Relaxed surfaces of CdGaSbTe (R3m)

Miller indices refer to the conventional cell with roughly a = 4.4 Å, c = 22.2 Å. A slab's termination, or an adsorbate's site, needn't be the most stable one. Unless it was free, the lattice is the bulk crystal's, which may come from another functional.

A (11-20) slab (7 Cd, 7 Ga, 7 Sb and 7 Te atoms), relaxed in r2SCAN+rVV10:
28
Lattice="7.6534 0 0 2.5511 7.4104 0 0 0 27.6361" pbc="T T F"
Te 5.118 6.139 6.827
Sb 7.781 2.904 7.019
Cd 0.308 0.214 7.624
Ga 5.431 3.736 7.806
Cd 6.264 7.273 9.168
Ga 8.827 3.531 9.373
Te 8.862 6.207 9.366
Sb 3.713 2.661 9.476
Te 5.05 6.175 11.526
Sb 7.608 2.729 11.617
Ga 5.051 3.498 11.649
Cd 10.136 7.358 11.603
Sb 3.745 2.692 13.818
Ga 8.866 3.543 13.818
Te 8.861 6.204 13.818
Cd 6.267 7.309 13.818
Sb 7.608 2.729 16.019
Ga 5.051 3.498 15.987
Cd 10.136 7.358 16.033
Te 5.05 6.175 16.11
Sb 3.713 2.661 18.16
Ga 8.827 3.531 18.263
Te 8.862 6.207 18.271
Cd 6.264 7.273 18.468
Ga 5.431 3.736 19.83
Cd 0.308 0.214 20.012
Sb 7.781 2.904 20.617
Te 5.118 6.139 20.809

A (01-18) slab (7 Cd, 7 Ga, 7 Sb and 7 Te atoms), relaxed in r2SCAN+rVV10 with the first 12 atoms held:
28
Lattice="4.4187 0 0 0 12.6114 0 0 0 28.0643" pbc="T T F"
Te 0 1.817 11.687
Ga 2.209 9.768 11.782
Cd 2.209 3.533 11.88
Sb 0 8.261 11.878
Te 2.209 11.332 13.936
Ga 0 6.671 14.031
Cd 0 0.437 14.129
Sb 2.209 5.165 14.126
Te 0 8.235 16.184
Ga 2.209 3.575 16.279
Sb 0 2.068 16.375
Cd 2.209 9.952 16.377
Te 0 7.985 6.839
Sb 0 1.646 7.294
Cd 2.209 9.384 7.711
Ga 2.209 2.881 8.046
Cd 0 6.878 9.414
Ga 0 0.206 9.546
Te 2.209 5.05 9.47
Sb 2.209 11.338 9.656
Te 2.209 5.163 18.448
Sb 2.209 11.645 18.544
Ga 0 0.505 18.555
Cd 0 6.962 18.739
Cd 2.209 3.089 20.228
Ga 2.209 9.654 20.252
Te 0 1.639 20.986
Sb 0 8.47 21.079

A (01-15) slab (5 Cd, 5 Ga, 5 Sb and 5 Te atoms), relaxed in r2SCAN+rVV10 with the first 8 atoms held:
20
Lattice="4.4187 0 0 2.2093 9.7771 0 0 0 27.7925" pbc="T T F"
Ga 4.419 1.033 11.462
Sb 4.419 9.366 11.901
Cd 2.209 4.766 12.991
Te 4.419 3.051 13.198
Ga 4.419 8.314 14.362
Sb 2.209 6.87 14.802
Cd 4.419 2.269 15.891
Te 2.209 0.554 16.098
Te 4.419 7.966 6.999
Cd 2.209 9.495 7.54
Sb 4.419 2.1 8.958
Ga 2.209 3.449 9.208
Cd 4.419 7.535 9.795
Te 2.209 5.755 10.274
Ga 2.209 5.962 17.352
Sb 4.419 4.484 17.539
Cd 4.419 9.398 18.89
Te 2.209 7.674 19.281
Ga 4.419 2.802 19.572
Sb 2.209 1.845 20.609

A (10-14) slab (10 Cd, 10 Ga, 10 Sb and 10 Te atoms), relaxed in r2SCAN+rVV10 with the first 20 atoms held:
40
Lattice="8.8374 0 0 0 8.9971 0 0 0 30.208" pbc="T T F"
Sb 0 6.606 11.919
Sb 4.419 6.606 11.919
Te 0 1.914 12.053
Te 4.419 1.914 12.053
Cd 0 4.32 13.494
Cd 4.419 4.32 13.494
Ga 0 8.718 13.562
Ga 4.419 8.718 13.562
Sb 2.209 8.776 15.071
Sb 6.628 8.776 15.071
Te 2.209 4.084 15.205
Te 6.628 4.084 15.205
Cd 2.209 6.49 16.646
Cd 6.628 6.49 16.646
Ga 2.209 1.891 16.714
Ga 6.628 1.891 16.714
Sb 0 1.949 18.223
Sb 4.419 1.949 18.223
Te 0 6.254 18.357
Te 4.419 6.254 18.357
Cd -0.001 8.688 8.539
Ga 4.418 4.43 8.669
Sb 1.916 4.454 8.694
Sb 6.92 4.456 8.693
Te 2.6 8.662 8.733
Te 6.236 8.664 8.736
Cd 2.23 2.116 10.288
Cd 6.607 2.118 10.288
Ga 2.232 6.523 10.414
Ga 6.605 6.523 10.414
Ga 4.515 4.039 19.859
Ga 8.74 4.04 19.858
Cd 4.571 8.67 19.866
Cd 8.686 8.67 19.866
Sb 2.209 3.83 21.359
Ga 2.21 6.327 21.423
Sb 6.628 4.444 21.456
Te 2.211 8.775 21.667
Cd 6.628 1.811 21.833
Te 6.629 8.157 21.764
